Relaxed structures from a DFT study of interstitial H near the interface of HfO2 on Si(001)

They can include metastable forms and reference structures, such as a clean host or a free molecule. Learned potentials proposed many of the starting structures, and made any amorphous part.

A periodic cell (H5Hf39O90Si104, charge +1), relaxed in r2SCAN:
238
Lattice="10.8885 0 0 0 10.8885 0 -0.3885 -0.5417 31.6355" pbc="T T T"
O 1.337 9.357 0.158
O 1.187 4.149 0.279
Si 7.64 8.394 0.369
Si 0.163 10.484 0.383
Si 5.373 10.73 0.421
Si 2.406 3.079 0.527
Si 10.866 5.194 0.638
Si 7.459 3.186 0.727
Si 5.838 4.977 0.708
Si 2.401 8.225 0.67
Si 1.236 1.322 1.66
Si 9.325 9.484 1.673
Si 6.545 1.349 1.84
Si 9.307 4.035 1.923
Si 3.979 4.115 1.91
Si 1.145 6.753 1.95
Si 6.704 6.799 1.881
Si 3.935 9.511 1.86
Si 8.026 -0.01 3.096
Si 10.732 2.609 3.134
Si 2.553 0.022 3.151
Si 5.286 8.13 3.204
Si 10.613 8.151 3.167
Si 5.226 2.677 3.266
Si 2.591 5.449 3.256
Si 8.053 5.479 3.288
Si 9.356 1.314 4.53
Si 1.198 4.024 4.517
Si 1.122 9.543 4.468
Si 6.682 9.508 4.5
Si 3.87 1.337 4.6
Si 6.629 4.076 4.568
Si 3.922 6.815 4.603
Si 9.39 6.809 4.645
Si 2.454 8.155 5.842
Si 5.345 0.004 5.868
Si 10.697 -0.026 5.912
Si 2.529 2.706 5.944
Si 8.011 2.7 5.897
Si 5.26 5.42 5.949
Si 10.768 5.403 5.92
Si 8.005 8.183 5.937
Si 3.708 9.721 7.042
Si 6.658 1.348 7.296
Si 1.144 1.361 7.275
Si 9.386 4.048 7.261
Si 3.909 4.051 7.312
Si 1.205 6.778 7.311
Si 6.694 6.751 7.264
Si 9.367 9.508 7.312
H 4.364 8.61 7.975
Si 2.51 0.032 8.641
Si 8.048 5.404 8.625
Si 8.015 -0.016 8.668
Si 5.286 2.694 8.661
Si 10.713 2.712 8.654
Si 2.567 5.413 8.682
Si 10.714 8.129 8.663
Si 5.48 7.922 8.873
Si 3.905 1.331 10.014
Si 9.381 1.35 10.024
Si 1.189 4.045 10.042
Si 6.677 4.071 9.986
Si 9.37 6.752 10.032
Si 1.223 9.486 9.989
Si 3.928 6.702 10.117
Si 6.654 9.534 10.072
Si -0.112 -0.015 11.345
Si 5.222 -0.031 11.403
Si 2.551 2.673 11.405
Si 8.033 2.741 11.357
Si 5.333 5.35 11.43
Si 10.733 5.407 11.416
Si 7.972 8.076 11.391
Si 2.576 8.152 11.385
Si 6.593 1.426 12.64
Si 9.378 9.493 12.606
Si 1.251 6.765 12.738
Si 1.204 1.318 12.805
Si 3.943 4.006 12.76
Si 9.375 4.056 12.805
Si 6.637 6.721 12.832
Si 3.892 9.48 12.81
Si 7.997 0.039 13.819
Si 10.703 8.141 13.977
Si 2.656 5.41 14.109
Si 2.55 -0.035 14.208
Si -0.119 2.721 14.177
Si 5.285 2.679 14.16
Si 8.01 5.361 14.225
Si 5.228 8.078 14.159
Si 6.693 9.588 15.162
Si 9.248 1.315 15.311
Si 9.478 6.76 15.427
Si 1.131 9.414 15.447
Si 1.318 4.087 15.523
Si 3.971 1.292 15.582
Si 6.606 4.016 15.626
Si 3.93 6.718 15.653
Si 8.118 8.334 16.447
Si 10.332 10.594 16.568
Si 0.347 5.859 16.73
Si 1.993 7.612 16.675
Si 5.561 -0.024 16.762
Si 7.695 2.284 16.805
Si 2.913 2.955 16.898
Si 5.147 5.197 17.116
O 9.185 9.478 17.2
O 6.647 1.097 17.333
O 6.972 7.641 17.325
O 4.031 4.014 17.564
O 10.585 0.427 18.023
H 8.401 2.824 17.992
O 5.004 9.88 17.961
H 2.176 8.043 18.078
O -0.009 5.406 18.234
O 2.344 2.313 18.284
O 5.733 5.752 18.538
Hf 5.972 7.996 19.043
Hf 9.226 10.23 19.314
O 7.716 8.979 19.398
Hf 0.993 1.395 19.471
O 1.667 10.289 19.537
O 3.905 7.883 19.574
Hf 3.671 9.994 19.708
O 10.571 2.836 19.786
O 8.573 6.146 19.837
O 8.083 0.899 19.878
O 4.331 1.055 19.926
O 5.976 3.011 20.021
Hf 10.109 4.855 19.978
Hf 3.945 3.163 20.217
O 10.115 8.738 20.298
Hf 6.829 4.95 20.448
O 2.481 4.549 20.483
O 5.488 9.716 20.616
O 8.502 3.774 20.664
O 10.483 0.374 20.785
Hf 6.247 0.885 20.771
O 6.517 7.126 20.75
O 2.089 1.964 21.072
O 4.814 5.053 21.055
Hf 3.333 6.61 21.135
Hf 8.386 7.847 21.169
Hf 9.205 2.006 21.387
O 0.349 5.278 21.543
Hf 0.855 9.575 21.477
O 1.52 7.643 21.576
O 2.947 10.067 21.633
O 7.625 9.902 21.877
O 7.301 1.94 22.179
O 4.058 2.87 22.244
Hf 1.659 3.809 22.285
O 4.416 7.665 22.325
O 9.138 6.346 22.407
O 6.901 4.94 22.495
O 5.243 0.459 22.641
O -0.225 2.826 22.558
Hf 3.199 0.864 22.746
Hf 5.699 9.107 22.747
O 10.18 8.736 22.843
O 3.035 5.431 22.93
Hf 0.16 6.767 22.997
Hf 5.019 4.526 23.225
O 7.419 7.967 23.241
O 1.069 -0.25 23.264
O 9.22 0.776 23.392
O 2.039 2.258 23.682
Hf 8.621 9.761 23.711
Hf 7.837 6.013 24.012
Hf 0.208 1.48 24.088
Hf 6.782 1.491 24.09
O 0.863 5.042 24.056
O 1.635 7.731 24.343
O 6.001 3.256 24.413
O 6.677 10.357 24.432
O 3.299 -0.254 24.491
O 5.725 5.998 24.507
O 4.968 8.593 24.746
O 9.933 6.661 24.833
Hf 2.618 5.994 24.943
O 3.666 4.24 25.085
O 8.548 4.425 25.204
Hf 1.658 9.58 25.26
O 0.25 2.862 25.539
O 5.123 1.34 25.575
O 8.874 9.622 25.7
O 0.728 0.401 25.797
O 7.999 1.518 25.758
Hf 10.515 4.806 25.761
O 7.65 7.047 25.839
Hf 4.791 10.278 25.884
Hf 5.672 7.257 26.089
Hf 4.382 2.996 26.401
O 1.41 5.656 26.541
O 3.658 6.834 26.486
Hf 9.407 7.775 26.565
O 0.354 8.706 26.737
Hf 7.794 3.298 26.832
O 3.061 9.484 26.781
O 5.933 4.198 26.891
O 6.236 9.206 27.042
Hf 8.014 -0.123 27.298
O 2.508 2.701 27.338
Hf 0.48 1.832 27.358
O 9.77 3.385 27.353
O 9.894 5.995 27.505
O 4.495 0.336 27.927
O 9.823 0.499 27.862
O 7.094 1.712 28.004
Hf 2.319 6.67 28.106
O 6.114 6.742 28.106
O 8.894 8.9 28.211
O 1.436 0.225 28.55
O 7.823 4.335 28.735
O 3.669 5.304 28.683
Hf -0.067 9.723 28.676
O 4.731 2.964 28.765
Hf 3.126 9.933 28.788
Hf 5.855 4.899 28.869
Hf 10.082 4.629 29.011
O 1.651 8.465 29.002
O 0.529 2.982 29.091
Hf 2.505 3.631 29.146
O 6.944 -0.428 29.184
O 1.193 5.374 29.182
Hf 6.385 8.493 29.155
Hf 5.636 1.176 29.262
O 4.41 8.484 29.267
O 7.493 7.367 30.485
O 10.206 10.243 30.509
O 4.446 0.006 30.661
O 2.78 2.44 30.736
O 5.366 4.873 30.795
H 7.295 2.302 30.891
O 9.761 5.122 30.913
H 2.669 7.002 31.157
O 6.102 9.039 31.598

A periodic cell (H5Hf39O90Si104, net moment 1 μB), relaxed in r2SCAN:
238
Lattice="10.8885 0 0 0 10.8885 0 -0.3885 -0.5417 31.6355" pbc="T T T"
O 1.343 9.356 0.157
O 1.21 4.164 0.266
Si 7.648 8.385 0.378
Si 0.17 10.484 0.396
Si 5.372 10.715 0.426
Si 2.418 3.082 0.534
Si -0.008 5.196 0.647
Si 7.464 3.18 0.733
Si 5.847 4.974 0.721
Si 2.404 8.224 0.682
Si 1.247 1.325 1.664
Si 9.335 9.48 1.687
Si 6.549 1.339 1.839
Si 9.32 4.029 1.923
Si 3.99 4.108 1.923
Si 6.712 6.796 1.896
Si 3.942 9.502 1.874
Si 1.152 6.753 1.965
Si 8.024 -0.019 3.107
Si 10.741 2.604 3.143
Si 2.566 0.031 3.156
Si 5.293 8.122 3.225
Si 10.638 8.16 3.193
Si 5.235 2.663 3.279
Si 2.601 5.447 3.264
Si 8.07 5.473 3.297
Si 9.362 1.309 4.537
Si 1.216 4.013 4.525
Si 6.679 9.511 4.524
Si 1.152 9.561 4.493
Si 3.891 1.316 4.62
Si 6.641 4.068 4.574
Si 3.917 6.809 4.625
Si 9.407 6.808 4.657
Si 5.303 -0.045 5.914
Si 10.701 -0.027 5.921
Si 8.016 2.691 5.904
Si 10.783 5.389 5.924
Si 2.513 8.207 5.883
Si 7.999 8.163 5.945
Si 2.541 2.685 5.951
Si 5.271 5.41 5.956
H 2.91 6.273 7.186
Si 1.172 1.328 7.288
Si 6.659 1.319 7.286
Si 3.936 4.014 7.321
Si 9.383 4.05 7.268
Si 1.207 6.804 7.288
Si 6.641 6.788 7.287
Si 3.914 9.501 7.267
Si 9.359 9.506 7.313
Si 2.556 -0.028 8.616
Si 10.718 2.693 8.649
Si 8.021 5.42 8.61
Si 5.259 8.13 8.634
Si 7.999 -0.033 8.673
Si 5.299 2.651 8.665
Si 2.59 5.401 8.681
Si 10.701 8.139 8.676
Si 3.893 1.306 10.013
Si 9.367 1.345 10.015
Si 6.666 4.072 9.973
Si 9.356 6.745 10.025
Si 3.942 6.78 10.037
Si 1.219 9.501 9.991
Si 6.605 9.484 10.015
Si 1.172 4.025 10.052
Si -0.127 -0.012 11.341
Si 8.022 2.744 11.347
Si 5.231 -0.049 11.384
Si 2.552 2.66 11.399
Si 5.307 5.387 11.372
Si 10.721 5.404 11.411
Si 2.564 8.144 11.367
Si 7.947 8.081 11.359
Si 6.584 1.42 12.627
Si 9.357 9.487 12.586
Si 3.94 4.025 12.726
Si 1.244 6.763 12.727
Si 1.199 1.313 12.799
Si 9.367 4.051 12.798
Si 6.624 6.72 12.805
Si 3.886 9.474 12.794
Si 7.99 0.038 13.81
Si 10.691 8.142 13.961
Si 5.274 2.688 14.136
Si 2.65 5.407 14.097
Si 5.222 8.074 14.146
Si 2.546 -0.041 14.2
Si -0.121 2.719 14.171
Si 7.996 5.362 14.208
Si 6.686 9.586 15.154
Si 9.244 1.313 15.304
Si 9.47 6.759 15.414
Si 1.123 9.41 15.436
Si 1.316 4.085 15.519
Si 3.966 1.296 15.569
Si 6.597 4.016 15.612
Si 3.924 6.716 15.645
Si 8.116 8.337 16.437
Si 10.33 10.595 16.562
Si 0.339 5.858 16.72
Si 1.985 7.609 16.666
Si 5.558 -0.022 16.753
Si 7.687 2.285 16.792
Si 2.915 2.956 16.895
Si 5.146 5.197 17.11
O 9.182 9.48 17.203
O 6.643 1.099 17.332
O 6.981 7.644 17.331
O 4.033 4.011 17.578
O 10.587 0.425 18.023
H 8.388 2.83 17.98
O 5.006 9.885 17.965
H 2.164 8.04 18.07
O -0.016 5.41 18.231
O 2.349 2.318 18.29
O 5.734 5.753 18.537
Hf 5.973 7.999 19.035
Hf 9.225 10.231 19.31
O 7.714 8.984 19.405
Hf 0.992 1.397 19.464
O 1.67 10.293 19.542
O 3.907 7.889 19.578
Hf 3.675 10 19.706
O 10.572 2.839 19.787
O 8.576 6.151 19.846
O 8.083 0.901 19.883
O 4.328 1.062 19.929
O 5.973 3.015 20.03
Hf 10.112 4.86 19.974
Hf 3.939 3.17 20.203
O 10.112 8.745 20.305
Hf 6.828 4.957 20.444
O 2.479 4.559 20.483
O 5.487 9.728 20.623
O 8.502 3.778 20.659
O 6.515 7.129 20.747
O 10.484 0.378 20.786
Hf 6.245 0.898 20.773
O 2.085 1.97 21.07
O 4.814 5.062 21.052
Hf 3.337 6.619 21.137
Hf 8.381 7.852 21.172
Hf 9.208 2.011 21.384
O 0.348 5.283 21.546
Hf 0.858 9.583 21.479
O 1.521 7.65 21.578
O 2.951 10.073 21.636
O 7.626 9.903 21.884
O 7.308 1.945 22.184
O 4.047 2.884 22.239
Hf 1.664 3.814 22.285
O 4.42 7.672 22.33
O 9.141 6.355 22.416
O 6.901 4.949 22.494
O 5.244 0.474 22.644
O -0.223 2.831 22.56
Hf 3.199 0.873 22.745
Hf 5.7 9.118 22.752
O 3.036 5.44 22.933
O 10.188 8.744 22.853
Hf 0.164 6.772 23.001
Hf 5.019 4.534 23.222
O 7.418 7.97 23.245
O 1.076 -0.239 23.264
O 9.223 0.778 23.399
O 2.042 2.266 23.684
Hf 8.624 9.764 23.716
Hf 7.84 6.016 24.017
Hf 0.211 1.487 24.092
Hf 6.789 1.496 24.096
O 0.868 5.049 24.062
O 1.643 7.739 24.346
O 5.99 3.255 24.404
O 6.679 10.363 24.432
O 3.307 -0.243 24.494
O 5.731 6.001 24.514
O 9.94 6.666 24.84
O 4.972 8.598 24.754
Hf 2.623 6.002 24.951
O 3.67 4.249 25.092
O 8.552 4.428 25.214
Hf 1.664 9.586 25.267
O 0.256 2.87 25.544
O 5.136 1.344 25.595
O 8.871 9.626 25.706
O 0.733 0.409 25.799
O 8.002 1.523 25.765
Hf 10.523 4.814 25.77
O 7.658 7.053 25.842
Hf 4.791 10.282 25.896
Hf 5.681 7.264 26.098
Hf 4.392 3.004 26.408
O 1.418 5.67 26.549
O 3.668 6.84 26.491
Hf 9.416 7.781 26.572
O 0.357 8.717 26.733
Hf 7.807 3.298 26.849
O 3.062 9.496 26.789
O 5.948 4.198 26.896
O 6.238 9.208 27.051
Hf 8.019 -0.125 27.312
O 2.518 2.705 27.345
Hf 0.489 1.836 27.364
O 9.784 3.392 27.36
O 9.9 6.002 27.513
O 4.504 0.334 27.942
O 9.829 0.506 27.866
O 7.105 1.71 28.019
Hf 2.343 6.68 28.121
O 6.128 6.742 28.113
O 8.905 8.908 28.217
O 1.444 0.231 28.554
O 7.836 4.334 28.744
O 3.685 5.301 28.685
Hf -0.06 9.73 28.69
O 4.744 2.962 28.767
Hf 3.133 9.94 28.81
Hf 5.867 4.899 28.883
Hf 10.099 4.636 29.023
O 1.651 8.473 29.003
O 0.54 2.986 29.096
O 6.946 -0.434 29.192
Hf 2.516 3.632 29.157
O 1.209 5.38 29.184
O 4.391 8.453 29.245
Hf 6.374 8.488 29.179
Hf 5.645 1.175 29.28
O 7.498 7.36 30.488
O 10.217 10.246 30.516
O 4.438 -0.024 30.649
O 2.794 2.437 30.738
O 5.378 4.871 30.802
H 7.287 2.3 30.888
O 9.778 5.129 30.917
H 2.666 7.002 31.163
O 6.099 9.023 31.576

A periodic cell (H5Hf39O90Si104, net moment 1 μB), relaxed in r2SCAN:
238
Lattice="10.8885 0 0 0 10.8885 0 -0.3885 -0.5417 31.6355" pbc="T T T"
O 1.322 9.363 0.153
O 1.192 4.178 0.257
Si 7.627 8.391 0.373
Si 0.15 10.491 0.388
Si 5.356 10.722 0.42
Si 2.397 3.093 0.525
Si 10.861 5.208 0.638
Si 7.436 3.186 0.726
Si 5.814 4.976 0.707
Si 2.385 8.233 0.679
Si 1.223 1.341 1.649
Si 9.315 9.488 1.681
Si 6.529 1.345 1.839
Si 9.295 4.04 1.909
Si 3.967 4.109 1.923
Si 6.665 6.806 1.872
Si 3.919 9.517 1.868
Si 1.132 6.761 1.96
Si 8.007 -0.012 3.105
Si 2.545 0.057 3.137
Si 10.718 2.616 3.131
Si 5.268 8.135 3.22
Si 10.618 8.167 3.186
Si 5.212 2.666 3.282
Si 2.579 5.453 3.261
Si 8.02 5.482 3.264
Si 9.349 1.318 4.533
Si 1.192 4.021 4.519
Si 6.656 9.521 4.521
Si 1.147 9.575 4.468
Si 3.868 1.322 4.623
Si 6.621 4.073 4.569
Si 3.901 6.811 4.617
Si 9.348 6.816 4.616
Si 2.521 8.249 5.845
Si 5.286 -0.039 5.916
Si 10.693 -0.024 5.913
Si 8.002 2.695 5.903
Si 10.7 5.388 5.867
Si 7.977 8.175 5.938
Si 2.517 2.697 5.951
Si 5.264 5.427 5.952
Si 0.964 7.019 7.064
Si 1.164 1.327 7.288
Si 6.653 1.319 7.288
Si 3.958 3.995 7.303
Si 9.368 4.049 7.272
Si 6.637 6.794 7.289
Si 3.909 9.502 7.276
Si 9.325 9.533 7.304
H 1.931 6.152 8.02
Si 2.556 -0.024 8.621
Si 10.716 2.692 8.646
Si 8.015 5.422 8.614
Si 5.257 8.126 8.64
Si 7.983 -0.021 8.675
Si 5.305 2.656 8.665
Si 10.656 8.185 8.667
Si 2.82 5.146 8.951
Si 3.898 1.307 10.016
Si 9.374 1.339 10.019
Si 6.673 4.068 9.983
Si 9.363 6.741 10.021
Si 1.228 9.491 9.986
Si 6.608 9.476 10.023
Si 1.175 3.967 10.103
Si 4.013 6.774 10.109
Si -0.115 -0.023 11.342
Si 5.236 -0.055 11.385
Si 2.559 2.629 11.438
Si 8.034 2.738 11.351
Si 5.355 5.377 11.424
Si 10.732 5.402 11.411
Si 2.569 8.136 11.37
Si 7.958 8.072 11.364
Si 6.593 1.413 12.63
Si 9.368 9.478 12.588
Si 3.954 4.014 12.742
Si 1.255 6.755 12.735
Si 1.21 1.281 12.827
Si 9.382 4.043 12.803
Si 6.666 6.71 12.841
Si 3.896 9.464 12.798
Si 8 0.03 13.81
Si 10.702 8.133 13.966
Si 5.288 2.677 14.147
Si 2.661 5.397 14.106
Si 2.56 -0.065 14.219
Si -0.109 2.706 14.178
Si 8.029 5.35 14.233
Si 5.237 8.065 14.151
Si 6.697 9.58 15.157
Si 9.252 1.303 15.306
Si 9.493 6.752 15.431
Si 1.134 9.392 15.45
Si 1.325 4.076 15.525
Si 3.978 1.286 15.578
Si 6.613 4.003 15.622
Si 3.938 6.708 15.649
Si 8.126 8.328 16.441
Si 10.339 10.586 16.564
Si 0.357 5.849 16.733
Si 2.001 7.597 16.678
Si 5.569 -0.031 16.758
Si 7.699 2.273 16.801
Si 2.924 2.948 16.899
Si 5.157 5.188 17.112
O 9.188 9.474 17.206
O 6.655 1.087 17.343
O 6.987 7.636 17.331
O 4.043 4.003 17.582
O 10.591 0.421 18.023
H 8.404 2.817 17.988
O 5.013 9.874 17.967
H 2.178 8.03 18.082
O -0.003 5.4 18.241
O 2.357 2.315 18.296
O 5.742 5.748 18.538
Hf 5.976 7.994 19.033
Hf 9.227 10.229 19.309
O 7.715 8.981 19.404
Hf 0.993 1.393 19.465
O 1.673 10.289 19.541
O 3.911 7.883 19.578
Hf 3.677 9.994 19.705
O 10.573 2.835 19.788
O 8.577 6.147 19.843
O 8.086 0.898 19.884
O 4.33 1.056 19.927
O 5.974 3.01 20.028
Hf 10.112 4.855 19.978
Hf 3.94 3.165 20.199
O 10.114 8.741 20.302
Hf 6.829 4.953 20.442
O 2.48 4.553 20.482
O 5.488 9.723 20.624
O 8.502 3.773 20.661
O 6.517 7.126 20.747
O 10.486 0.374 20.785
Hf 6.247 0.893 20.771
O 4.814 5.058 21.05
O 2.087 1.965 21.071
Hf 3.337 6.614 21.135
Hf 8.383 7.848 21.169
Hf 9.209 2.006 21.385
O 0.352 5.28 21.546
Hf 0.859 9.579 21.477
O 1.522 7.646 21.575
O 2.952 10.069 21.635
O 7.626 9.902 21.881
O 7.307 1.942 22.182
O 4.048 2.88 22.237
Hf 1.666 3.81 22.284
O 4.42 7.667 22.328
O 9.141 6.35 22.412
O 6.901 4.944 22.493
O 5.244 0.47 22.643
O -0.221 2.829 22.558
Hf 3.2 0.87 22.742
Hf 5.699 9.114 22.749
O 10.186 8.74 22.849
O 3.036 5.436 22.931
Hf 0.163 6.77 22.999
Hf 5.018 4.531 23.219
O 7.419 7.968 23.241
O 1.074 -0.243 23.263
O 9.226 0.776 23.393
O 2.043 2.262 23.684
Hf 8.623 9.763 23.712
Hf 7.838 6.014 24.013
Hf 0.211 1.485 24.089
Hf 6.784 1.493 24.093
O 0.867 5.047 24.06
O 1.641 7.737 24.341
O 5.989 3.254 24.404
O 6.679 10.36 24.429
O 3.304 -0.247 24.491
O 5.729 6 24.509
O 4.97 8.597 24.749
O 9.938 6.664 24.836
Hf 2.621 6 24.947
O 3.667 4.248 25.089
O 8.55 4.427 25.208
Hf 1.66 9.585 25.263
O 0.252 2.868 25.539
O 5.132 1.341 25.588
O 8.87 9.626 25.701
O 0.73 0.408 25.796
O 8.001 1.522 25.76
Hf 10.52 4.813 25.765
O 7.655 7.052 25.837
Hf 4.787 10.28 25.892
Hf 5.678 7.262 26.092
Hf 4.387 3.001 26.404
O 1.414 5.67 26.544
O 3.664 6.843 26.484
Hf 9.412 7.781 26.568
O 0.354 8.714 26.73
Hf 7.802 3.297 26.842
O 3.057 9.495 26.785
O 5.943 4.199 26.89
O 6.234 9.207 27.046
Hf 8.014 -0.125 27.305
O 2.511 2.704 27.338
Hf 0.484 1.837 27.36
O 9.778 3.393 27.355
O 9.896 6.001 27.507
O 4.498 0.333 27.935
O 9.823 0.506 27.861
O 7.099 1.71 28.011
Hf 2.337 6.684 28.114
O 6.122 6.743 28.107
O 8.901 8.908 28.212
O 1.437 0.233 28.551
O 7.829 4.334 28.738
O 3.679 5.303 28.67
Hf -0.067 9.731 28.686
O 4.736 2.961 28.755
Hf 3.125 9.943 28.804
Hf 5.861 4.899 28.873
Hf 10.094 4.639 29.017
O 1.644 8.476 29.001
O 0.535 2.989 29.089
Hf 2.511 3.636 29.148
O 6.939 -0.433 29.185
O 1.204 5.383 29.178
O 4.381 8.453 29.24
Hf 6.364 8.49 29.171
Hf 5.639 1.176 29.272
O 7.481 7.363 30.485
O 10.2 10.252 30.508
O 4.426 -0.018 30.642
O 2.783 2.449 30.735
O 5.349 4.862 30.786
H 7.25 2.298 30.881
O 9.764 5.143 30.907
H 2.65 7.009 31.163
O 6.085 9.034 31.571

A periodic cell (H5Hf39O90Si104, net moment 1 μB), relaxed in r2SCAN:
238
Lattice="10.8885 0 0 0 10.8885 0 -0.3885 -0.5417 31.6355" pbc="T T T"
O 1.334 9.351 0.157
O 1.197 4.149 0.266
Si 7.638 8.379 0.374
Si 0.163 10.481 0.397
Si 5.361 10.707 0.421
Si 2.411 3.076 0.536
Si 10.875 5.19 0.648
Si 7.453 3.177 0.728
Si 5.835 4.972 0.719
Si 2.397 8.221 0.681
Si 1.24 1.316 1.671
Si 9.325 9.476 1.682
Si 6.541 1.332 1.83
Si 9.311 4.025 1.92
Si 3.979 4.11 1.924
Si 6.702 6.793 1.892
Si 3.932 9.502 1.876
Si 1.149 6.747 1.964
Si 8.018 -0.021 3.103
Si 10.734 2.604 3.142
Si 2.551 0.016 3.169
Si 5.286 8.123 3.223
Si 10.628 8.151 3.185
Si 5.223 2.653 3.268
Si 2.597 5.449 3.275
Si 8.057 5.467 3.29
Si 9.359 1.303 4.535
Si 1.2 4.018 4.528
Si 1.146 9.526 4.503
Si 6.672 9.513 4.522
Si 3.875 1.32 4.618
Si 6.631 4.053 4.561
Si 3.923 6.813 4.633
Si 9.394 6.8 4.645
Si 5.306 -0.026 5.905
Si 10.702 -0.035 5.917
Si 8.012 2.689 5.898
Si 5.29 5.411 5.949
Si 10.771 5.402 5.928
Si 2.514 8.189 5.911
Si 8.007 8.17 5.935
Si 2.535 2.701 5.954
Si 1.162 1.336 7.283
Si 6.648 1.336 7.286
Si 9.382 4.043 7.262
Si 3.911 4.063 7.317
Si 1.215 6.781 7.309
Si 6.69 6.763 7.275
Si 9.359 9.505 7.313
Si 3.884 9.559 7.251
H 4.218 7.286 7.476
Si 2.541 0 8.63
Si 10.706 2.689 8.645
Si 8.043 5.411 8.619
Si 5.181 8.038 8.568
Si 7.981 -0.038 8.669
Si 5.279 2.687 8.658
Si 2.556 5.415 8.699
Si 10.714 8.128 8.661
Si 3.887 1.329 10.014
Si 9.354 1.34 10.013
Si 1.171 4.034 10.033
Si 6.663 4.081 9.976
Si 9.362 6.752 10.027
Si 1.214 9.5 9.989
Si 6.579 9.475 9.999
Si 3.92 6.75 10.086
Si -0.135 -0.015 11.338
Si 8.014 2.743 11.346
Si 7.929 8.075 11.347
Si 5.219 -0.049 11.372
Si 2.537 2.675 11.4
Si 5.31 5.381 11.398
Si 10.721 5.403 11.41
Si 2.555 8.151 11.382
Si 6.576 1.417 12.623
Si 9.34 9.486 12.577
Si 3.931 4.022 12.738
Si 1.234 6.764 12.735
Si 1.188 1.318 12.796
Si 9.361 4.053 12.797
Si 6.623 6.723 12.816
Si 3.879 9.483 12.797
Si 7.982 0.039 13.808
Si 10.674 8.141 13.958
Si 5.266 2.681 14.139
Si 2.644 5.411 14.104
Si 5.216 8.08 14.148
Si 2.537 -0.034 14.198
Si -0.13 2.721 14.173
Si 7.994 5.363 14.213
Si 6.68 9.59 15.156
Si 9.234 1.313 15.303
Si 9.464 6.759 15.42
Si 1.11 9.413 15.428
Si 1.308 4.087 15.522
Si 3.957 1.296 15.575
Si 6.589 4.015 15.611
Si 3.92 6.722 15.648
Si 8.109 8.338 16.439
Si 10.321 10.597 16.561
Si 0.336 5.862 16.724
Si 1.978 7.618 16.663
Si 5.55 -0.021 16.755
Si 7.679 2.286 16.792
Si 2.908 2.959 16.898
Si 5.14 5.199 17.111
O 9.175 9.481 17.204
O 6.633 1.101 17.334
O 6.972 7.647 17.332
O 4.026 4.016 17.578
O 10.582 0.426 18.023
H 8.382 2.831 17.98
O 4.999 9.885 17.967
H 2.155 8.057 18.066
O -0.019 5.415 18.235
O 2.345 2.321 18.294
O 5.731 5.753 18.537
Hf 5.967 8 19.037
Hf 9.219 10.231 19.311
O 7.708 8.983 19.407
Hf 0.986 1.397 19.465
O 1.664 10.294 19.543
O 3.9 7.888 19.578
Hf 3.668 9.999 19.707
O 10.566 2.84 19.787
O 8.57 6.151 19.848
O 8.077 0.901 19.883
O 4.322 1.061 19.931
O 5.966 3.014 20.031
Hf 10.107 4.86 19.976
Hf 3.932 3.169 20.204
O 10.106 8.745 20.306
Hf 6.822 4.957 20.445
O 2.473 4.559 20.485
O 5.481 9.727 20.624
O 8.496 3.777 20.66
O 6.51 7.129 20.749
O 10.477 0.378 20.786
Hf 6.239 0.898 20.774
O 2.078 1.969 21.072
O 4.807 5.061 21.053
Hf 3.33 6.619 21.138
Hf 8.376 7.851 21.174
Hf 9.202 2.011 21.385
O 0.343 5.282 21.548
Hf 0.852 9.583 21.48
O 1.515 7.649 21.58
O 2.944 10.072 21.637
O 7.62 9.903 21.886
O 7.301 1.944 22.185
O 4.04 2.884 22.24
Hf 1.658 3.813 22.287
O 4.414 7.671 22.33
O 9.135 6.355 22.418
O 6.896 4.948 22.495
O 5.238 0.473 22.645
O -0.23 2.83 22.561
Hf 3.193 0.872 22.746
Hf 5.694 9.117 22.753
O 3.031 5.439 22.935
O 10.181 8.743 22.855
Hf 0.158 6.772 23.003
Hf 5.012 4.534 23.223
O 7.413 7.969 23.246
O 1.07 -0.238 23.264
O 9.217 0.778 23.401
O 2.036 2.265 23.686
Hf 8.617 9.763 23.718
Hf 7.835 6.014 24.019
Hf 0.205 1.487 24.093
Hf 6.783 1.495 24.097
O 0.862 5.048 24.064
O 1.637 7.738 24.347
O 5.983 3.253 24.404
O 6.672 10.362 24.433
O 3.301 -0.244 24.495
O 5.726 5.999 24.514
O 9.935 6.664 24.842
O 4.966 8.597 24.755
Hf 2.617 6.001 24.953
O 3.664 4.248 25.093
O 8.547 4.427 25.216
Hf 1.658 9.585 25.269
O 0.251 2.869 25.545
O 5.131 1.342 25.597
O 8.864 9.625 25.708
O 0.727 0.409 25.799
O 7.996 1.522 25.768
Hf 10.518 4.813 25.772
O 7.653 7.052 25.842
Hf 4.785 10.281 25.897
Hf 5.676 7.263 26.098
Hf 4.386 3.003 26.409
O 3.663 6.84 26.492
O 1.413 5.67 26.552
Hf 9.41 7.78 26.574
O 0.35 8.717 26.733
O 3.055 9.496 26.789
Hf 7.803 3.295 26.852
O 5.944 4.194 26.897
O 6.231 9.205 27.052
Hf 8.013 -0.128 27.315
O 2.513 2.703 27.346
Hf 0.484 1.835 27.365
O 9.779 3.391 27.362
O 9.895 6.001 27.515
O 4.499 0.33 27.943
O 9.823 0.505 27.868
O 7.1 1.707 28.023
Hf 2.342 6.679 28.124
O 6.122 6.738 28.112
O 8.9 8.907 28.219
O 1.438 0.23 28.554
O 7.831 4.331 28.747
O 3.682 5.296 28.683
Hf -0.066 9.729 28.691
O 4.739 2.959 28.768
Hf 3.126 9.939 28.812
Hf 5.863 4.896 28.883
Hf 10.096 4.636 29.024
O 1.643 8.472 29.004
O 0.537 2.985 29.097
O 6.938 -0.439 29.194
Hf 2.513 3.629 29.159
O 1.207 5.378 29.186
O 4.378 8.442 29.238
Hf 6.363 8.484 29.178
Hf 5.639 1.172 29.282
O 7.49 7.355 30.484
O 10.212 10.247 30.517
O 4.424 -0.034 30.645
O 2.789 2.433 30.741
O 5.367 4.869 30.8
H 7.275 2.3 30.883
O 9.776 5.128 30.918
H 2.662 7.003 31.16
O 6.084 9.012 31.571
